Relaxed structures from a DFT study of Mo(CO)6 adsorbed on Si0.5Ge0.5(100)-(2×1), with one Cl on each dimer atom

They can include metastable forms and reference structures, such as a clean host or a free molecule. Learned potentials proposed many of the starting structures, and made any amorphous part.

A slab (C6Cl8Ge28H16MoO6Si28), relaxed in r2SCAN+rVV10 with the first 32 atoms held:
93
Lattice="11.0667 0 0 0 11.0667 0 0 0 32" pbc="T T F"
H 3.596 0.844 5.008
H 9.13 0.837 5.006
H 4.705 1.918 5.013
H 10.255 1.961 5.027
H 0.814 3.579 5.035
H 6.37 3.603 5.013
H 1.926 4.693 5.019
H 7.489 4.716 5.039
H 9.122 6.337 5.039
H 3.593 6.367 5
H 4.722 7.495 5.027
H 10.248 7.492 5.04
H 0.82 9.111 5.042
H 6.348 9.117 5.04
H 1.931 10.231 5.012
H 7.464 10.232 5.009
Ge 2.767 0 5.954
Ge 8.3 0 5.954
Si 0 2.767 5.954
Ge 5.533 2.767 5.954
Ge 2.767 5.533 5.954
Si 8.3 5.533 5.954
Si 0 8.3 5.954
Si 5.533 8.3 5.954
Si 1.383 1.383 7.337
Ge 6.917 1.383 7.337
Si 4.15 4.15 7.337
Ge 9.683 4.15 7.337
Si 1.383 6.917 7.337
Si 6.917 6.917 7.337
Ge 4.15 9.683 7.337
Ge 9.683 9.683 7.337
Si 2.725 2.81 8.668
Si 0.054 5.513 8.697
Ge 5.531 5.533 8.717
Ge 2.753 8.275 8.735
Si 8.264 8.297 8.681
Si 5.543 11.053 8.709
Ge 0.006 0.038 8.757
Ge 8.326 2.747 8.779
Ge 4.114 1.395 9.989
Ge 9.674 6.897 9.987
Si 1.381 4.139 10.129
Si 6.926 4.165 10.063
Si 1.402 9.69 10.062
Ge 6.898 9.658 10.143
Si 9.722 1.407 10.203
Ge 4.149 6.908 10.216
Ge 5.519 2.795 11.389
Si 8.284 5.541 11.358
Ge 0.008 8.301 11.386
Si 2.771 11.056 11.363
Si 0.047 2.775 11.55
Ge 2.729 5.491 11.645
Si 5.527 8.297 11.614
Ge 8.338 11.06 11.574
Si 1.439 1.303 12.806
Ge 9.663 4.231 12.839
Si 6.968 6.845 12.822
Si 4.102 9.762 12.83
Ge 6.842 1.403 12.886
Si 9.766 9.639 12.857
Ge 4.221 4.103 13.015
Ge 1.295 6.961 13.001
Si 5.052 0.417 14.102
Ge 3.289 2.123 14.118
Ge 7.797 3.282 14.099
Si 6.115 5.076 14.125
Ge 8.784 7.82 14.058
Ge 2.229 8.941 14.099
Si 0.446 10.639 14.053
Si 10.48 6.053 14.156
O 2.757 5.536 15.589
Cl 10.965 0.086 15.955
Cl 5.582 10.992 16.012
Cl 8.284 2.76 16.137
Cl 10.669 5.542 16.132
Cl 5.921 5.63 16.089
Cl 8.255 8.4 16.072
Cl 2.718 2.34 16.197
Cl 2.75 8.737 16.192
C 2.775 5.543 16.737
O 5.099 3.303 18.728
C 4.284 4.101 18.742
C 4.268 7.01 18.734
O 5.073 7.818 18.707
O 0.556 3.291 18.824
C 1.367 4.094 18.81
Mo 2.821 5.549 18.776
C 1.361 7 18.825
O 0.551 7.802 18.861
C 2.884 5.548 20.837
O 2.923 5.548 21.976

A slab (C6Cl8Ge28H16MoO6Si28), relaxed in r2SCAN+rVV10 with the first 32 atoms held:
93
Lattice="11.0667 0 0 0 11.0667 0 0 0 32" pbc="T T F"
H 3.596 0.844 5.008
H 9.13 0.837 5.006
H 4.705 1.918 5.013
H 10.255 1.961 5.027
H 0.814 3.579 5.035
H 6.37 3.603 5.013
H 1.926 4.693 5.019
H 7.489 4.716 5.039
H 9.122 6.337 5.039
H 3.593 6.367 5
H 4.722 7.495 5.027
H 10.248 7.492 5.04
H 0.82 9.111 5.042
H 6.348 9.117 5.04
H 1.931 10.231 5.012
H 7.464 10.232 5.009
Ge 2.767 0 5.954
Ge 8.3 0 5.954
Si 0 2.767 5.954
Ge 5.533 2.767 5.954
Ge 2.767 5.533 5.954
Si 8.3 5.533 5.954
Si 0 8.3 5.954
Si 5.533 8.3 5.954
Si 1.383 1.383 7.337
Ge 6.917 1.383 7.337
Si 4.15 4.15 7.337
Ge 9.683 4.15 7.337
Si 1.383 6.917 7.337
Si 6.917 6.917 7.337
Ge 4.15 9.683 7.337
Ge 9.683 9.683 7.337
Si 2.725 2.81 8.668
Si 0.053 5.513 8.697
Ge 5.53 5.533 8.717
Ge 2.753 8.275 8.735
Si 8.263 8.298 8.681
Si 5.543 11.053 8.71
Ge 0.005 0.038 8.757
Ge 8.326 2.747 8.779
Ge 4.114 1.394 9.989
Ge 9.672 6.897 9.988
Si 1.38 4.139 10.129
Si 6.925 4.164 10.063
Si 1.401 9.69 10.062
Ge 6.897 9.658 10.144
Si 9.721 1.407 10.203
Ge 4.148 6.908 10.216
Ge 5.518 2.795 11.389
Si 8.281 5.54 11.359
Ge 0.007 8.301 11.387
Si 2.77 11.055 11.363
Si 0.046 2.774 11.55
Ge 2.728 5.491 11.645
Si 5.526 8.296 11.614
Ge 8.337 11.06 11.575
Si 1.438 1.302 12.806
Ge 9.661 4.231 12.839
Si 6.965 6.845 12.823
Si 4.1 9.761 12.83
Ge 6.841 1.404 12.888
Si 9.766 9.64 12.858
Ge 4.22 4.103 13.015
Ge 1.294 6.96 13.001
Si 5.051 0.416 14.102
Ge 3.288 2.122 14.117
Ge 7.795 3.283 14.101
Si 6.112 5.077 14.128
Ge 8.783 7.82 14.058
Ge 2.229 8.939 14.101
Si 0.445 10.638 14.055
Si 10.477 6.053 14.154
O 2.749 5.531 15.585
Cl 10.964 0.084 15.958
Cl 5.579 10.991 16.013
Cl 8.279 2.759 16.14
Cl 10.659 5.538 16.129
Cl 5.911 5.628 16.093
Cl 8.254 8.397 16.073
Cl 2.717 2.334 16.196
Cl 2.751 8.732 16.194
C 2.758 5.534 16.733
O 5.058 3.286 18.749
O 5.027 7.805 18.745
O 0.512 3.275 18.772
C 1.325 4.076 18.776
C 4.243 4.084 18.754
Mo 2.778 5.531 18.772
C 1.316 6.979 18.803
C 4.224 6.994 18.758
O 0.502 7.779 18.827
C 2.804 5.52 20.834
O 2.819 5.512 21.974
